Relaxed point defects in RuRh (P-3m1)

Each is one defect in a periodic cell, named by the atoms that it adds and removes. Nearby atoms may have rearranged, and its site needn't be the most stable one. Unless it was free, the lattice is the bulk crystal's, which may come from another functional.

Cu in place of one Ru atom (CuRh24Ru23), relaxed in r2SCAN:
48
Lattice="8.1193 4.6877 0 -8.1193 4.6877 0 2.7064 4.6877 8.5925" pbc="T T T"
Ru -4.059 3.907 1.032
Ru -1.36 3.909 1.033
Ru 1.361 3.91 1.036
Ru 4.06 3.906 1.032
Ru -5.407 6.255 1.033
Ru -2.706 6.25 1.026
Ru -0.001 6.25 1.032
Ru 2.706 6.25 1.034
Ru 5.406 6.256 1.036
Ru -1.352 8.586 1.033
Ru 1.352 8.585 1.036
Cu 0 1.563 1.056
Rh -0.002 3.123 3.177
Rh 2.706 3.126 3.176
Rh -4.063 5.467 3.174
Rh -1.35 5.467 3.174
Rh 1.349 5.468 3.181
Rh 4.063 5.466 3.181
Rh 6.769 5.469 3.177
Rh -2.706 7.816 3.174
Rh 0.001 7.812 3.176
Rh 2.708 7.817 3.181
Rh 5.412 7.813 3.176
Rh 1.352 10.159 3.177
Rh 1.351 3.905 5.416
Rh -0.003 6.249 5.418
Rh 5.415 6.249 5.416
Rh -2.706 6.25 5.413
Rh 2.706 6.25 5.432
Rh -4.057 8.593 5.418
Rh -1.352 8.593 5.42
Rh 1.353 8.597 5.416
Rh 4.06 8.597 5.418
Rh 6.764 8.593 5.42
Rh 0 10.938 5.386
Rh 2.707 10.94 5.42
Ru 1.37 5.479 7.551
Ru 4.043 5.478 7.551
Ru -2.704 7.81 7.561
Ru -0.001 7.815 7.561
Ru 2.707 7.793 7.551
Ru 5.415 7.813 7.561
Ru 8.117 7.81 7.553
Ru -1.35 10.156 7.553
Ru 1.352 10.16 7.553
Ru 4.061 10.16 7.561
Ru 6.763 10.156 7.561
Ru 2.705 12.499 7.561

Cu in place of one Rh atom (CuRh23Ru24), relaxed in r2SCAN:
48
Lattice="8.1193 4.6877 0 -8.1193 4.6877 0 2.7064 4.6877 8.5925" pbc="T T T"
Ru 0.006 1.566 1.042
Ru -4.053 3.908 1.036
Ru -1.35 3.906 1.036
Ru 1.362 3.905 1.03
Ru 4.063 3.909 1.036
Ru -5.41 6.257 1.036
Ru -2.701 6.253 1.035
Ru 0.006 6.255 1.036
Ru 2.712 6.253 1.034
Ru 5.419 6.259 1.03
Ru -1.344 8.597 1.036
Ru 1.353 8.595 1.03
Rh 0.008 3.124 3.182
Rh 2.713 3.128 3.179
Rh -4.06 5.472 3.179
Rh -1.345 5.468 3.179
Rh 1.359 5.467 3.179
Rh 4.069 5.475 3.18
Rh 6.773 5.477 3.182
Rh -2.699 7.82 3.179
Rh 0.004 7.814 3.18
Rh 2.707 7.818 3.179
Rh 5.417 7.817 3.18
Rh 1.353 10.159 3.182
Rh 1.355 3.899 5.419
Rh -2.701 6.253 5.419
Rh 0.005 6.254 5.418
Rh 2.712 6.254 5.421
Rh 5.429 6.256 5.419
Rh -4.056 8.596 5.418
Rh -1.34 8.605 5.417
Rh 1.351 8.605 5.419
Rh 4.066 8.596 5.418
Rh 6.774 8.587 5.417
Cu 0.005 10.941 5.382
Rh 2.701 10.943 5.417
Ru 1.359 5.471 7.561
Ru 4.065 5.473 7.561
Ru -2.7 7.815 7.559
Ru 0.006 7.822 7.559
Ru 2.711 7.815 7.561
Ru 5.423 7.812 7.559
Ru 8.124 7.798 7.571
Ru -1.332 10.169 7.57
Ru 1.343 10.168 7.571
Ru 4.064 10.161 7.559
Ru 6.77 10.158 7.559
Ru 2.705 12.5 7.559
